Relaxed structures from a DFT study of these cases:
- a Si dangling bond (backed by three Si, a centre of the Pb family) with P in place of the Si near the interface of Si4O5N2 on Si(001)
- a Si dangling bond (backed by three Si, a centre of the Pb family) near the interface of Si4O5N2 on Si(001)

They can include metastable forms and reference structures, such as a clean host or a free molecule. Learned potentials proposed many of the starting structures, and made any amorphous part.

A periodic cell (H5N22O54PSi153, charge +2), relaxed in r2SCAN:
235
Lattice="11.5491 0 0 0 11.5491 0 -0.5436 -0.5228 28.8671" pbc="T T T"
O 10.913 7.289 0.159
O 0.395 11.35 0.331
O 3.307 11.327 0.358
Si 10.298 11.42 0.497
Si 2.196 3.553 0.647
Si 9.297 3.843 0.552
O 5.154 6.019 0.604
Si 4.584 7.535 0.649
Si 4.955 11.26 0.615
Si 5.192 3.276 0.809
Si 9.468 7.443 0.989
Si 2.28 7.583 1.008
Si 1.846 11.351 1.134
Si 9.56 1.792 1.821
O 5.567 8.076 1.837
Si 5.476 5.228 2.04
Si 1.799 5.524 2.037
Si 9.546 9.572 1.967
Si 5.495 1.463 2.148
Si 9.386 5.515 2.227
Si 1.836 1.834 2.256
Si 5.54 9.659 2.3
Si 1.816 9.405 2.392
Si 7.59 1.719 3.273
Si 11.349 1.86 3.419
Si 7.399 5.593 3.417
Si 11.405 5.551 3.428
Si 7.62 9.651 3.404
Si 3.654 5.545 3.51
Si 11.332 9.458 3.516
Si 3.704 1.72 3.635
Si 3.684 9.556 3.746
Si 7.501 3.649 4.748
Si 7.502 7.603 4.711
Si 7.588 -0.068 4.833
Si 11.361 7.494 4.819
Si 11.364 11.443 4.8
Si 3.702 3.681 4.934
Si 11.377 3.705 4.875
Si 3.706 7.499 4.886
Si 3.649 11.435 5.064
Si 9.409 7.53 6.141
Si 9.477 -0.106 6.207
Si 1.747 3.68 6.245
Si 5.649 3.669 6.228
Si 9.416 3.699 6.175
Si 1.739 7.531 6.191
Si 5.647 7.55 6.192
Si 5.664 11.424 6.234
Si 1.67 11.434 6.263
Si 9.422 5.628 7.55
Si 1.72 9.469 7.545
Si 9.448 9.475 7.517
Si 1.729 1.78 7.623
Si 5.628 1.767 7.607
Si 9.458 1.795 7.583
Si 1.747 5.625 7.585
Si 5.648 5.625 7.565
Si 5.623 9.477 7.56
Si 3.682 1.75 8.932
Si 3.7 5.635 8.923
Si 11.356 5.636 8.931
Si 3.658 9.494 8.88
Si 7.543 9.488 8.917
Si 11.36 9.486 8.906
Si 7.54 1.756 8.953
Si 11.367 1.777 8.965
Si 7.538 5.634 8.962
Si -0.166 -0.162 10.313
Si 3.664 -0.168 10.292
Si 7.529 -0.161 10.325
Si -0.168 3.699 10.293
Si 3.684 3.679 10.264
Si 7.524 3.681 10.284
Si -0.167 7.588 10.275
Si 3.663 7.594 10.262
Si 7.535 7.587 10.293
Si 9.445 3.641 11.621
Si 1.771 3.663 11.641
Si 5.597 3.68 11.638
Si 9.474 7.621 11.642
Si 5.585 7.665 11.624
Si 1.765 -0.172 11.694
Si 5.571 -0.164 11.669
Si 9.463 -0.157 11.682
Si 1.75 7.569 11.662
Si 9.485 5.617 12.833
Si 5.53 5.693 12.847
Si 5.559 1.752 13.026
Si 1.758 5.595 12.959
Si 1.752 1.757 13.058
Si 9.46 1.752 13.057
Si 1.805 9.466 13.092
Si 5.604 9.531 13.126
Si 9.467 9.512 13.094
Si 7.52 5.775 14.045
Si -0.213 5.44 14.251
Si 3.693 5.677 14.317
Si 7.49 1.722 14.38
Si -0.135 9.445 14.443
Si -0.168 1.702 14.456
Si 3.663 1.806 14.456
Si 7.558 9.627 14.514
Si 3.699 9.473 14.555
Si 7.321 3.856 15.278
Si -0.12 7.366 15.524
Si 7.526 7.552 15.584
Si 3.611 3.804 15.743
Si -0.256 3.611 15.825
Si -0.089 -0.207 15.886
Si 3.662 -0.087 15.878
Si 3.73 7.478 15.88
Si 7.621 -0.017 16.047
Si 9.065 3.857 16.752
Si 5.623 4.448 16.803
Si 9.487 7.084 16.778
Si 1.679 6.865 16.932
Si 5.778 6.804 16.953
P 1.769 0.199 17.064
Si 1.705 4.354 17.062
Si 5.567 -0.038 17.326
N 9.284 5.426 17.402
Si 9.698 -0.038 17.502
O 8.299 2.76 17.769
O 1.351 7.826 18.221
O 5.37 10.103 18.203
O 6.047 3.957 18.343
N 5.652 1.349 18.427
N 9.761 7.632 18.411
O 1.983 3.668 18.526
O 6.284 6.974 18.503
O 9.462 10.229 18.46
O 10.22 1.125 18.554
Si 6.902 2.599 18.613
Si 9.691 6.004 18.949
Si 1.843 -0.04 19.331
O 11.127 5.442 19.445
Si 9.378 8.932 19.429
O 3.399 8.667 19.545
Si 4.418 9.933 19.539
N 3.552 -0.101 19.564
Si 1.79 8.379 19.669
Si 4.532 1.323 19.787
N 1.036 1.471 19.932
Si 7.128 7.057 19.893
Si 1.916 3.028 20.019
N 7.791 8.659 20.019
N 1.164 10.011 20.001
Si 10.859 1.322 20.056
O 7.407 2.316 20.111
N 8.474 5.916 20.12
N 3.474 2.517 20.566
O 1.339 7.113 20.669
O 7.552 -0.307 20.8
Si 0.437 5.703 20.807
O 10.376 9.022 20.755
O 5.397 9.707 20.803
O 10.592 -0.006 20.928
O 10.149 2.508 20.906
O 1.319 4.293 20.946
H 6.126 6.826 20.933
Si 7.002 9.743 21.07
Si 7.044 1.178 21.236
Si -0.101 10.197 21.169
N 5.36 1.15 21.334
Si 9.005 5.642 21.731
N 10.743 5.864 22.022
H 2.896 0.513 22.079
Si 3.875 1.604 22.071
O 8.607 4.156 22.226
Si 9.243 2.676 22.27
O 7.992 1.647 22.458
O 8.095 6.701 22.553
O 7.3 9.274 22.605
O 0.569 10.354 22.647
Si 7.223 7.818 23.317
O 5.636 7.424 23.369
O 3.947 2.04 23.643
O 10.166 2.462 23.569
H 1.254 4.728 23.734
Si 10.956 6.162 23.712
O 10.793 7.746 24.066
Si 1.012 10.883 24.145
H 7.06 4.389 24.33
N 0.857 5.462 24.306
O 3.223 8.097 24.34
O 2.518 -0.075 24.367
O 9.643 5.534 24.456
O 0.048 0.547 24.591
Si 4.701 7.515 24.686
Si 3.58 1.034 24.91
Si 10.494 1.667 24.931
N 7.831 7.75 24.921
N 0.874 9.486 25.122
N 7.103 4.953 25.168
Si 8.38 6.086 25.311
Si 10.902 8.755 25.337
O 4.915 0.272 25.425
O 4.591 6.033 25.38
O 9.785 9.915 25.434
Si 2.19 8.504 25.543
O 9.218 0.929 25.609
N 5.375 8.624 25.823
O 11.03 2.773 25.973
Si 1.345 5.551 25.958
Si 7.058 8.834 26.034
N 7.274 10.556 26.03
O 3.028 1.945 26.133
Si 5.727 5.151 26.162
O 1.807 7.077 26.221
Si 8.903 11.021 26.237
O 2.468 4.468 26.4
Si 5.936 -0.076 26.649
O 10.877 7.915 26.718
O 2.949 9.379 26.666
N 5.092 3.675 26.793
N 8.863 6.152 26.942
Si 3.399 3.284 26.998
N 0.001 5.254 27.008
Si 4.448 9.105 27.167
O 6.497 1.3 27.306
Si -0.397 3.614 27.335
O 6.283 6.031 27.424
Si 10.454 6.511 27.415
O 7.449 8.383 27.556
O 9.232 11.017 27.838
Si 6.077 2.755 27.913
Si 7.619 6.795 27.937
N 5.095 10.545 27.884
O 0.705 2.831 28.218
O 4.378 7.901 28.231
O 9.876 3.581 28.301
O 7.414 3.455 28.496
H 1.205 7.309 28.527
N 3.186 2.979 28.729

A periodic cell (H5N22O54PSi153), relaxed in r2SCAN:
235
Lattice="11.5491 0 0 0 11.5491 0 -0.5436 -0.5228 28.8671" pbc="T T T"
O 10.912 7.288 0.157
O 3.305 11.322 0.326
O 0.398 11.35 0.303
Si 10.303 11.414 0.503
Si 9.3 3.838 0.56
O 5.15 6.023 0.591
Si 4.948 11.251 0.625
Si 2.197 3.558 0.659
Si 4.574 7.535 0.651
Si 5.192 3.28 0.825
Si 9.47 7.445 1.001
Si 2.274 7.586 1.016
Si 1.848 11.35 1.124
Si 9.563 1.788 1.81
O 5.558 8.071 1.835
Si 5.472 5.233 2.036
Si 1.796 5.525 2.027
Si 9.555 9.575 1.962
Si 5.487 1.455 2.135
Si 1.841 1.826 2.237
Si 9.384 5.511 2.222
Si 5.537 9.661 2.286
Si 1.82 9.42 2.381
Si 7.585 1.719 3.264
Si 11.354 1.857 3.414
Si 7.394 5.6 3.414
Si 11.404 5.556 3.429
Si 7.619 9.649 3.392
Si 3.653 5.559 3.509
Si 11.34 9.451 3.517
Si 3.7 1.722 3.635
Si 3.692 9.563 3.74
Si 7.498 3.648 4.737
Si 7.5 7.605 4.706
Si 7.584 -0.069 4.82
Si 11.355 7.495 4.816
Si 11.363 11.445 4.785
Si 3.702 3.685 4.92
Si 11.378 3.701 4.863
Si 3.701 7.511 4.878
Si 3.644 11.444 5.054
Si 9.407 7.529 6.141
Si 9.477 -0.108 6.197
Si 1.747 3.682 6.24
Si 5.647 3.672 6.223
Si 9.414 3.7 6.169
Si 1.736 7.532 6.189
Si 5.644 7.553 6.189
Si 5.66 11.424 6.225
Si 1.668 11.433 6.256
Si 1.709 9.473 7.538
Si 9.444 9.476 7.515
Si 1.724 1.78 7.615
Si 5.628 1.765 7.598
Si 9.454 1.791 7.576
Si 1.746 5.628 7.583
Si 5.653 5.627 7.563
Si 9.417 5.628 7.55
Si 5.62 9.479 7.557
Si 3.68 1.753 8.925
Si 3.699 5.634 8.922
Si 11.355 5.633 8.932
Si 3.649 9.495 8.874
Si 7.54 9.489 8.918
Si 11.358 9.485 8.908
Si 7.537 1.758 8.951
Si 11.366 1.779 8.963
Si 7.535 5.632 8.968
Si -0.172 -0.161 10.317
Si 3.659 -0.168 10.287
Si 7.526 -0.161 10.329
Si -0.174 3.696 10.299
Si 3.685 3.677 10.265
Si 7.522 3.677 10.29
Si -0.172 7.589 10.28
Si 3.66 7.599 10.261
Si 7.535 7.59 10.301
Si 9.442 3.642 11.629
Si 1.772 3.661 11.639
Si 5.594 3.682 11.641
Si 9.473 7.617 11.649
Si 5.578 7.668 11.624
Si 1.765 -0.17 11.694
Si 5.563 -0.161 11.667
Si 9.46 -0.155 11.69
Si 1.748 7.564 11.664
Si 9.482 5.615 12.848
Si 5.535 5.697 12.853
Si 5.556 1.75 13.029
Si 1.756 5.589 12.967
Si 1.747 1.759 13.063
Si 9.453 1.754 13.069
Si 1.803 9.466 13.092
Si 5.603 9.534 13.13
Si 9.467 9.51 13.102
Si 7.515 5.776 14.046
Si -0.214 5.438 14.253
Si 3.694 5.674 14.314
Si 7.481 1.726 14.381
Si -0.131 9.443 14.445
Si -0.17 1.703 14.46
Si 3.663 1.808 14.454
Si 7.555 9.625 14.516
Si 3.697 9.473 14.558
Si 7.327 3.859 15.288
Si -0.123 7.364 15.53
Si 7.526 7.55 15.594
Si 3.611 3.805 15.75
Si -0.263 3.609 15.839
Si -0.091 -0.207 15.888
Si 3.662 -0.084 15.874
Si 3.728 7.473 15.882
Si 7.62 -0.017 16.047
Si 9.067 3.858 16.749
Si 5.621 4.445 16.803
Si 9.486 7.085 16.775
Si 1.681 6.859 16.926
Si 5.775 6.799 16.951
P 1.769 0.229 17.067
Si 1.7 4.353 17.057
Si 5.567 -0.038 17.32
N 9.281 5.429 17.41
Si 9.694 -0.038 17.496
O 8.303 2.761 17.783
O 1.356 7.817 18.226
O 5.368 10.105 18.21
N 5.653 1.346 18.433
O 6.04 3.956 18.352
N 9.764 7.633 18.416
O 1.979 3.678 18.534
O 6.275 6.975 18.51
O 9.461 10.233 18.47
O 10.217 1.12 18.561
Si 6.902 2.602 18.611
Si 9.692 6.005 18.946
Si 1.84 -0.04 19.316
Si 9.379 8.932 19.427
O 11.124 5.44 19.454
Si 4.416 9.936 19.541
N 3.548 -0.101 19.575
O 3.398 8.669 19.56
Si 1.788 8.378 19.668
Si 4.53 1.322 19.785
N 1.034 1.471 19.939
Si 7.128 7.057 19.889
Si 1.913 3.029 20.018
N 7.791 8.66 20.021
N 1.16 10.01 19.998
Si 10.858 1.32 20.056
O 7.402 2.318 20.116
N 8.476 5.918 20.123
N 3.471 2.517 20.569
O 1.338 7.113 20.677
O 7.551 -0.306 20.807
Si 0.437 5.703 20.811
O 10.373 9.024 20.762
O 5.396 9.709 20.808
O 10.594 -0.004 20.938
O 10.147 2.506 20.911
H 6.134 6.828 20.938
O 1.318 4.292 20.957
Si 7.002 9.742 21.07
Si 7.04 1.18 21.236
Si -0.1 10.197 21.167
N 5.357 1.149 21.337
Si 9.005 5.644 21.73
N 10.741 5.864 22.026
H 2.895 0.508 22.08
Si 3.87 1.602 22.07
O 8.607 4.157 22.228
Si 9.24 2.675 22.272
O 7.987 1.648 22.461
O 8.095 6.699 22.557
O 7.3 9.273 22.606
O 0.575 10.353 22.646
Si 7.222 7.817 23.319
O 5.635 7.423 23.369
O 3.941 2.042 23.64
O 10.16 2.462 23.573
H 1.238 4.716 23.737
Si 10.954 6.162 23.715
O 10.794 7.747 24.064
Si 1.012 10.883 24.145
H 7.066 4.385 24.333
N 0.855 5.462 24.304
O 3.224 8.094 24.335
O 2.516 -0.069 24.369
O 9.64 5.536 24.457
O 0.045 0.547 24.584
Si 4.703 7.514 24.689
Si 3.581 1.04 24.914
Si 10.492 1.667 24.936
N 7.83 7.752 24.921
N 0.874 9.485 25.119
N 7.103 4.955 25.167
Si 8.378 6.088 25.317
Si 10.902 8.755 25.338
O 4.916 0.275 25.419
O 4.594 6.03 25.377
O 9.786 9.917 25.43
Si 2.192 8.503 25.541
O 9.218 0.925 25.609
N 5.373 8.624 25.821
O 11.034 2.772 25.973
Si 1.344 5.548 25.96
Si 7.055 8.835 26.036
N 7.272 10.558 26.024
O 3.028 1.952 26.131
Si 5.728 5.147 26.168
O 1.805 7.076 26.212
Si 8.901 11.018 26.245
O 2.472 4.468 26.391
Si 5.931 -0.076 26.654
O 10.879 7.912 26.714
O 2.952 9.38 26.654
N 5.093 3.674 26.793
N 8.864 6.158 26.942
Si 3.399 3.288 27.013
N -0.001 5.252 27.003
Si 4.448 9.105 27.172
O 6.491 1.302 27.302
Si -0.394 3.61 27.343
O 6.289 6.037 27.417
Si 10.455 6.509 27.42
O 7.45 8.384 27.553
O 9.227 11.008 27.837
Si 6.075 2.755 27.929
Si 7.623 6.798 27.948
N 5.096 10.543 27.88
O 0.715 2.833 28.213
O 4.372 7.891 28.22
O 9.874 3.58 28.294
O 7.422 3.453 28.485
H 1.209 7.304 28.528
N 3.187 2.986 28.729

A periodic cell (H5N22O54PSi153, charge +1, net moment 1 μB), relaxed in r2SCAN:
235
Lattice="11.5491 0 0 0 11.5491 0 -0.5436 -0.5228 28.8671" pbc="T T T"
O 10.91 7.291 0.161
O 0.395 11.35 0.317
O 3.304 11.325 0.342
Si 10.298 11.419 0.497
Si 2.194 3.555 0.648
Si 9.296 3.843 0.561
O 5.149 6.022 0.598
Si 4.95 11.256 0.619
Si 4.577 7.536 0.651
Si 5.191 3.279 0.816
Si 9.466 7.446 0.995
Si 2.275 7.587 1.011
Si 1.845 11.351 1.128
Si 9.559 1.791 1.815
O 5.559 8.074 1.838
Si 5.471 5.232 2.038
Si 1.794 5.526 2.029
Si 9.547 9.576 1.963
Si 5.489 1.46 2.141
Si 1.835 1.832 2.245
Si 9.38 5.516 2.227
Si 5.536 9.661 2.294
Si 1.816 9.413 2.388
Si 7.585 1.721 3.268
Si 11.349 1.861 3.415
Si 7.392 5.6 3.417
Si 11.402 5.556 3.427
Si 7.617 9.652 3.398
Si 3.649 5.553 3.508
Si 11.332 9.458 3.516
Si 3.699 1.722 3.632
Si 3.685 9.562 3.745
Si 7.497 3.651 4.742
Si 7.498 7.607 4.71
Si 7.584 -0.066 4.827
Si 11.355 7.497 4.817
Si 11.361 11.447 4.792
Si 3.698 3.685 4.925
Si 11.376 3.706 4.867
Si 3.701 7.505 4.883
Si 3.644 11.443 5.06
Si 9.405 7.533 6.142
Si 9.475 -0.102 6.202
Si 1.744 3.683 6.241
Si 5.645 3.673 6.222
Si 9.414 3.702 6.17
Si 1.735 7.534 6.19
Si 5.644 7.554 6.192
Si 5.66 11.428 6.23
Si 1.666 -0.112 6.259
Si 9.418 5.63 7.549
Si 1.713 9.475 7.541
Si 9.444 9.48 7.515
Si 1.725 1.784 7.619
Si 5.626 1.771 7.603
Si 9.455 1.798 7.579
Si 1.745 5.628 7.583
Si 5.649 5.625 7.563
Si 5.62 9.483 7.559
Si 3.679 1.757 8.928
Si 3.698 5.637 8.922
Si 11.353 5.637 8.931
Si 3.652 9.5 8.876
Si 7.54 9.495 8.918
Si 11.357 9.491 8.906
Si 7.538 1.764 8.951
Si 11.365 1.784 8.964
Si 7.535 5.629 8.964
Si -0.17 -0.156 10.315
Si 3.66 -0.163 10.289
Si 7.527 -0.151 10.326
Si -0.172 3.702 10.299
Si 3.684 3.682 10.267
Si 7.525 3.679 10.297
Si -0.171 7.592 10.274
Si 3.659 7.6 10.258
Si 7.532 7.587 10.286
Si 9.448 3.638 11.637
Si 1.771 3.672 11.642
Si 5.592 3.684 11.646
Si 9.466 7.613 11.634
Si 5.582 7.668 11.614
Si 1.764 -0.165 11.693
Si 5.566 -0.153 11.666
Si 9.461 -0.15 11.686
Si 1.747 7.575 11.66
Si 9.485 5.619 12.844
Si 5.534 5.704 12.849
Si 5.554 1.753 13.039
Si 1.757 5.604 12.963
Si 9.468 1.747 13.083
Si 1.75 1.766 13.058
Si 1.802 9.473 13.092
Si 5.606 9.534 13.112
Si 9.454 9.504 13.077
Si 7.517 5.782 14.045
Si -0.21 5.455 14.256
Si 3.694 5.707 14.314
Si 7.486 1.728 14.385
Si -0.155 9.448 14.418
Si -0.147 1.707 14.482
Si 3.651 1.83 14.464
Si 3.71 9.498 14.545
Si 7.553 9.627 14.506
Si 7.325 3.864 15.284
Si -0.123 7.384 15.531
Si 7.526 7.557 15.59
Si 3.612 3.834 15.738
Si -0.258 3.626 15.837
Si -0.093 -0.233 15.883
Si 3.659 -0.066 15.875
Si 3.729 7.506 15.885
Si 7.618 -0.018 16.043
Si 9.066 3.866 16.751
Si 5.622 4.455 16.802
Si 9.486 7.093 16.78
Si 1.681 6.88 16.932
Si 5.775 6.811 16.951
Si 1.707 4.375 17.053
P 1.788 11.102 17.078
Si 5.564 -0.042 17.321
N 9.285 5.435 17.407
Si 9.69 -0.047 17.49
O 8.299 2.768 17.775
O 5.366 10.1 18.202
O 6.037 3.956 18.346
O 1.345 7.771 18.264
N 5.653 1.345 18.428
N 9.763 7.638 18.418
O 10.209 1.123 18.54
O 1.998 3.664 18.51
O 6.28 6.975 18.506
O 9.454 10.233 18.469
Si 6.9 2.602 18.609
Si 9.695 6.009 18.949
Si 1.841 -0.06 19.314
Si 9.375 8.934 19.433
O 11.129 5.446 19.452
Si 4.414 9.929 19.537
N 3.55 -0.104 19.566
O 3.4 8.659 19.561
Si 1.791 8.368 19.689
Si 4.533 1.317 19.784
N 1.04 1.466 19.882
Si 7.128 7.054 19.891
Si 10.862 1.32 20.031
Si 1.921 3.024 20.001
N 7.787 8.657 20.021
N 1.167 9.999 20.031
O 7.404 2.316 20.11
N 8.478 5.916 20.122
N 3.473 2.512 20.563
O 1.344 7.107 20.706
O 7.55 -0.31 20.802
Si 0.44 5.698 20.814
O 10.364 9.03 20.768
O 5.394 9.708 20.803
O 10.603 0.001 20.919
O 10.16 2.506 20.893
O 1.319 4.282 20.937
H 6.13 6.819 20.935
Si 6.999 9.74 21.07
Si 7.044 1.177 21.232
Si -0.105 10.198 21.179
N 5.36 1.148 21.334
Si 9.007 5.638 21.73
N 10.743 5.856 22.027
H 2.893 0.509 22.075
Si 3.872 1.601 22.067
O 8.614 4.148 22.222
Si 9.253 2.668 22.258
O 8.001 1.642 22.45
O 8.094 6.692 22.557
O 7.297 9.269 22.605
O 0.547 10.366 22.665
Si 7.222 7.813 23.317
O 5.635 7.42 23.37
O 3.943 2.039 23.638
O 10.176 2.45 23.558
H 1.244 4.715 23.743
Si 10.955 6.158 23.715
O 10.796 7.743 24.068
Si 1.008 10.887 24.157
H 7.066 4.382 24.335
N 0.857 5.459 24.308
O 3.222 8.094 24.339
O 2.517 -0.074 24.369
O 9.642 5.532 24.459
O 0.055 0.554 24.618
Si 4.701 7.513 24.687
Si 3.58 1.036 24.91
Si 10.489 1.67 24.934
N 7.83 7.749 24.921
N 0.874 9.485 25.126
N 7.103 4.953 25.169
Si 8.38 6.085 25.315
Si 10.901 8.754 25.338
O 4.915 0.274 25.422
O 4.591 6.03 25.379
O 9.785 9.916 25.43
Si 2.191 8.503 25.544
O 9.211 0.927 25.6
N 5.374 8.623 25.822
O 11.008 2.785 25.973
Si 1.344 5.55 25.962
Si 7.057 8.833 26.034
N 7.272 10.556 26.027
O 3.028 1.949 26.13
Si 5.727 5.148 26.165
O 1.806 7.077 26.219
Si 8.901 11.021 26.236
O 2.47 4.469 26.398
Si 5.933 -0.077 26.651
O 10.876 7.916 26.719
O 2.951 9.379 26.662
N 5.092 3.673 26.793
N 8.864 6.154 26.943
Si 3.399 3.285 27.004
N 0.001 5.256 27.01
Si 4.449 9.104 27.169
O 6.493 1.3 27.305
Si -0.4 3.617 27.341
O 6.285 6.033 27.421
Si 10.453 6.512 27.42
O 7.449 8.383 27.554
O 9.23 11.017 27.833
Si 6.077 2.755 27.92
Si 7.62 6.797 27.942
N 5.095 10.544 27.882
O 0.712 2.83 28.206
O 4.377 7.896 28.227
O 9.881 3.591 28.313
O 7.421 3.453 28.487
H 1.204 7.313 28.527
N 3.186 2.981 28.728

A periodic cell (H5N22O54PSi153), relaxed in HSE06:
235
Lattice="11.5491 0 0 0 11.5491 0 -0.5436 -0.5228 28.8671" pbc="T T T"
O 10.913 7.279 0.157
O 3.299 11.316 0.345
O 0.391 11.35 0.329
Si 10.299 11.414 0.522
Si 9.3 3.828 0.571
O 5.147 6.03 0.613
Si 4.94 11.247 0.632
Si 2.195 3.563 0.663
Si 4.572 7.539 0.677
Si 5.178 3.289 0.83
Si 9.474 7.443 0.998
Si 2.273 7.584 1.042
Si 1.844 11.35 1.14
Si 9.566 1.786 1.83
O 5.553 8.074 1.86
Si 1.799 5.522 2.046
Si 9.557 9.571 1.973
Si 5.48 1.459 2.137
Si 5.465 5.236 2.051
Si 1.843 1.83 2.244
Si 9.382 5.511 2.226
Si 5.533 9.664 2.301
Si 1.817 9.422 2.399
Si 7.581 1.72 3.269
Si 11.358 1.86 3.424
Si 7.394 5.599 3.422
Si 11.402 5.556 3.438
Si 7.619 9.649 3.399
Si 3.651 5.562 3.525
Si 11.337 9.452 3.531
Si 3.701 1.724 3.642
Si 3.69 9.567 3.755
Si 7.497 3.647 4.742
Si 7.5 7.606 4.712
Si 7.584 -0.066 4.824
Si 11.354 7.494 4.826
Si 11.363 11.449 4.793
Si 3.703 3.686 4.928
Si 11.378 3.703 4.871
Si 3.701 7.514 4.89
Si 3.643 11.45 5.065
Si 9.404 7.53 6.148
Si 9.477 -0.103 6.2
Si 1.747 3.685 6.245
Si 5.648 3.673 6.227
Si 9.413 3.701 6.172
Si 1.735 7.533 6.197
Si 5.646 7.555 6.197
Si 5.662 11.428 6.23
Si 1.667 -0.112 6.262
Si 1.709 9.477 7.541
Si 9.444 9.482 7.516
Si 1.724 1.783 7.619
Si 5.629 1.768 7.603
Si 9.455 1.795 7.58
Si 1.746 5.628 7.588
Si 5.654 5.626 7.566
Si 9.416 5.628 7.553
Si 5.622 9.484 7.56
Si 3.68 1.757 8.926
Si 3.7 5.637 8.924
Si 11.354 5.635 8.933
Si 3.65 9.501 8.874
Si 7.542 9.495 8.919
Si 11.357 9.491 8.908
Si 7.539 1.764 8.954
Si 11.366 1.784 8.966
Si 7.536 5.627 8.971
Si -0.172 -0.156 10.317
Si 3.66 -0.163 10.287
Si 7.528 -0.152 10.33
Si -0.173 3.701 10.301
Si 3.688 3.681 10.266
Si 7.527 3.675 10.302
Si -0.172 7.594 10.275
Si 3.66 7.604 10.256
Si 7.535 7.589 10.289
Si 9.45 3.637 11.64
Si 1.774 3.673 11.638
Si 5.593 3.681 11.646
Si 9.468 7.614 11.634
Si 5.581 7.671 11.61
Si 1.765 -0.164 11.692
Si 5.565 -0.154 11.665
Si 9.462 -0.15 11.689
Si 1.748 7.575 11.657
Si 9.488 5.619 12.843
Si 5.538 5.704 12.841
Si 5.554 1.751 13.038
Si 1.76 5.605 12.961
Si 9.469 1.748 13.086
Si 1.75 1.77 13.055
Si 1.801 9.474 13.09
Si 5.608 9.534 13.113
Si 9.454 9.503 13.079
Si 7.517 5.783 14.032
Si -0.207 5.46 14.249
Si 3.7 5.707 14.302
Si 7.485 1.728 14.381
Si -0.153 9.449 14.415
Si -0.143 1.712 14.479
Si 3.651 1.833 14.458
Si 3.709 9.496 14.54
Si 7.553 9.626 14.504
Si 7.331 3.868 15.276
Si -0.122 7.384 15.531
Si 7.53 7.55 15.581
Si 3.613 3.84 15.728
Si -0.26 3.635 15.83
Si -0.091 -0.229 15.876
Si 3.655 -0.064 15.866
Si 3.737 7.499 15.874
Si 7.616 -0.017 16.038
Si 9.066 3.87 16.741
Si 5.624 4.456 16.786
Si 9.485 7.086 16.769
Si 5.782 6.806 16.942
Si 1.692 6.875 16.915
Si 1.708 4.38 17.037
P 1.79 11.07 17.07
Si 5.557 -0.037 17.311
N 9.288 5.435 17.41
Si 9.688 -0.045 17.478
O 8.292 2.766 17.758
O 5.362 10.11 18.198
O 6.03 3.949 18.329
O 1.373 7.757 18.259
N 5.645 1.349 18.416
N 9.752 7.641 18.407
O 10.205 1.116 18.54
O 1.993 3.671 18.499
O 6.291 6.977 18.498
O 9.454 10.233 18.454
Si 6.895 2.601 18.59
Si 9.693 6.018 18.945
Si 1.841 -0.059 19.294
Si 9.377 8.94 19.42
O 11.123 5.461 19.459
Si 4.414 9.94 19.53
N 3.548 -0.097 19.556
O 3.408 8.666 19.565
Si 1.803 8.366 19.678
Si 4.528 1.323 19.77
N 1.041 1.468 19.863
Si 7.136 7.065 19.881
Si 10.866 1.313 20.023
Si 1.916 3.029 19.985
N 7.792 8.668 20.017
N 1.178 9.997 20.019
O 7.401 2.31 20.089
N 8.482 5.931 20.125
N 3.465 2.512 20.553
O 1.351 7.111 20.7
O 10.374 9.035 20.747
O 7.547 -0.307 20.82
Si 0.442 5.708 20.81
O 5.396 9.72 20.794
O 10.623 -0.005 20.911
O 10.165 2.485 20.904
O 1.316 4.287 20.923
H 6.135 6.836 20.926
Si 6.996 9.742 21.068
Si 7.037 1.185 21.22
Si -0.09 10.193 21.166
N 5.354 1.16 21.317
Si 9.012 5.647 21.729
N 10.748 5.873 22.028
H 2.895 0.502 22.064
Si 3.867 1.599 22.054
O 8.638 4.151 22.208
Si 9.252 2.664 22.259
O 7.982 1.661 22.439
O 8.084 6.686 22.558
O 7.284 9.257 22.599
O 0.557 10.356 22.655
Si 7.21 7.806 23.316
O 5.626 7.416 23.374
O 3.946 2.029 23.625
O 10.151 2.433 23.573
H 1.247 4.732 23.73
Si 10.951 6.164 23.718
O 10.791 7.745 24.081
Si 1.007 10.88 24.149
H 7.07 4.377 24.347
N 0.846 5.456 24.309
O 3.224 8.08 24.347
O 2.506 -0.061 24.361
O 9.632 5.541 24.448
O 0.04 0.536 24.602
Si 4.704 7.506 24.7
Si 3.582 1.038 24.905
Si 10.483 1.652 24.943
N 7.816 7.749 24.918
N 0.878 9.479 25.12
N 7.106 4.953 25.174
Si 8.376 6.093 25.313
O 4.906 0.262 25.419
O 4.605 6.025 25.388
Si 10.906 8.75 25.353
Si 2.191 8.49 25.547
O 9.783 9.901 25.465
O 9.215 0.906 25.619
N 5.368 8.617 25.833
O 11.015 2.758 25.983
Si 1.338 5.538 25.962
Si 7.049 8.831 26.04
N 7.265 10.552 26.04
O 3.044 1.959 26.119
Si 5.737 5.144 26.178
O 1.801 7.064 26.214
Si 8.896 11.008 26.267
O 2.468 4.463 26.388
Si 5.916 -0.086 26.659
O 10.896 7.904 26.724
O 2.948 9.36 26.665
N 5.096 3.676 26.804
N 8.87 6.166 26.934
Si 3.401 3.289 27.011
N -0.007 5.241 27.002
Si 4.443 9.095 27.186
O 6.461 1.295 27.307
Si -0.405 3.602 27.348
O 6.302 6.027 27.429
Si 10.459 6.504 27.422
O 7.449 8.378 27.552
Si 6.065 2.748 27.939
Si 7.632 6.797 27.944
N 5.084 10.537 27.887
O 9.219 11.008 27.859
O 0.702 2.84 28.228
O 4.37 7.896 28.247
O 9.864 3.576 28.299
O 7.416 3.42 28.509
H 1.211 7.289 28.552
N 3.18 2.992 28.726
